Relaxed structures from a DFT study of rutile TiO2 with 2 Al for Ti and 1 O vacancy in 8 formula units; lowest arrangement found, (110) film at -1% biaxial strain

They can include metastable forms, forms that only their symmetry keeps from distorting, and reference structures, such as a clean host or a free molecule. Many lattices were held, and may come from another functional. Learned potentials proposed many of the starting structures, and made any amorphous part.

A crystal, started in the rutile structure (Al2Ti6O15), loosely relaxed in PBEsol while clamped as a (110) film:
{"group": "Cm", "cell": {"a": 13.355, "b": 6.262, "c": 6.57, "beta": 119.06}, "sites": [["Al", "2a", 0.364, 0.5, 0.3721], ["Al", "2a", 0.3924, 0, 0.9228], ["O", "2a", 0.0028, 0.5, 0.2197], ["O", "2a", 0.2475, 0.5, 0.4497], ["O", "2a", 0.249, 0.5, 0.0584], ["O", "2a", 0.2519, 0, 0.9158], ["O", "2a", 0.4869, 0.5, 0.6968], ["O", "2a", 0.4905, 0.5, 0.3109], ["O", "2a", 0.4971, 0, 0.8142], ["O", "4b", 0.1242, 0.2982, 0.6293], ["O", "4b", 0.1263, 0.1904, 0.1374], ["O", "4b", 0.3662, 0.1965, 0.3763], ["O", "4b", 0.3739, 0.2953, 0.878], ["Ti", "2a", 0.0987, 0, 0.6326], ["Ti", "2a", 0.1272, 0.5, 0.1093], ["Ti", "2a", 0.2491, 0, 0.1904], ["Ti", "2a", 0.25, 0.5, 0.732], ["Ti", "2a", 0.4943, 0, 0.4963], ["Ti", "2a", 0.495, 0.5, 0.0291]]}

A crystal, started in the rutile structure (Al2Ti6O15), relaxed in PBEsol while clamped as a (110) film:
{"group": "Cm", "cell": {"a": 13.348, "b": 6.262, "c": 6.587, "beta": 119.01}, "sites": [["Al", "2a", 0.3857, 0.5, 0.3814], ["Al", "2a", 0.4137, 0, 0.9321], ["O", "2a", 0.0078, 0, 0.703], ["O", "2a", 0.013, 0, 0.3179], ["O", "2a", 0.0164, 0.5, 0.8214], ["O", "2a", 0.0248, 0.5, 0.2274], ["O", "2a", 0.2702, 0.5, 0.0687], ["O", "2a", 0.271, 0.5, 0.4659], ["O", "2a", 0.2731, 0, 0.9204], ["O", "4b", 0.1444, 0.2995, 0.6394], ["O", "4b", 0.1488, 0.191, 0.1412], ["O", "4b", 0.3877, 0.1966, 0.3839], ["O", "4b", 0.396, 0.2961, 0.89], ["Ti", "2a", 0.0141, 0.5, 0.5421], ["Ti", "2a", 0.0169, 0, 0.0332], ["Ti", "2a", 0.1193, 0, 0.637], ["Ti", "2a", 0.1496, 0.5, 0.178], ["Ti", "2a", 0.2704, 0.5, 0.787], ["Ti", "2a", 0.2715, 0, 0.1952]]}

A crystal, started in the rutile structure (Al2Ti6O15), relaxed in r2SCAN+rVV10 while clamped as a (110) film:
{"group": "Cm", "cell": {"a": 13.348, "b": 6.253, "c": 6.551, "beta": 118.79}, "sites": [["Al", "2a", 0.3857, 0.5, 0.3821], ["Al", "2a", 0.4135, 0, 0.9313], ["O", "2a", 0.0083, 0, 0.7029], ["O", "2a", 0.0117, 0, 0.3169], ["O", "2a", 0.017, 0.5, 0.8225], ["O", "2a", 0.0237, 0.5, 0.2263], ["O", "2a", 0.2706, 0.5, 0.0698], ["O", "2a", 0.2713, 0.5, 0.4662], ["O", "2a", 0.2735, 0, 0.9216], ["O", "4b", 0.1446, 0.2992, 0.6386], ["O", "4b", 0.1487, 0.1909, 0.1428], ["O", "4b", 0.3877, 0.1972, 0.3856], ["O", "4b", 0.3958, 0.2951, 0.8889], ["Ti", "2a", 0.0141, 0.5, 0.5406], ["Ti", "2a", 0.0165, 0, 0.0319], ["Ti", "2a", 0.1199, 0, 0.6361], ["Ti", "2a", 0.1496, 0.5, 0.1768], ["Ti", "2a", 0.2708, 0.5, 0.7852], ["Ti", "2a", 0.2717, 0, 0.1974]]}

A crystal, started in the rutile structure (Al2Ti6O15), relaxed in LDA while clamped as a (110) film:
{"group": "Cm", "cell": {"a": 13.244, "b": 6.213, "c": 6.507, "beta": 118.92}, "sites": [["Al", "2a", 0.3855, 0.5, 0.382], ["Al", "2a", 0.4136, 0, 0.9313], ["O", "2a", 0.0076, 0, 0.7045], ["O", "2a", 0.0122, 0, 0.3174], ["O", "2a", 0.0181, 0.5, 0.8237], ["O", "2a", 0.0245, 0.5, 0.2288], ["O", "2a", 0.2698, 0.5, 0.0686], ["O", "2a", 0.271, 0.5, 0.4673], ["O", "2a", 0.273, 0, 0.9202], ["O", "4b", 0.1444, 0.299, 0.6389], ["O", "4b", 0.1488, 0.1911, 0.1425], ["O", "4b", 0.3877, 0.1971, 0.3852], ["O", "4b", 0.3958, 0.2954, 0.8893], ["Ti", "2a", 0.0146, 0.5, 0.5396], ["Ti", "2a", 0.017, 0, 0.0319], ["Ti", "2a", 0.1195, 0, 0.6371], ["Ti", "2a", 0.1494, 0.5, 0.1748], ["Ti", "2a", 0.2706, 0.5, 0.7837], ["Ti", "2a", 0.2715, 0, 0.1967]]}
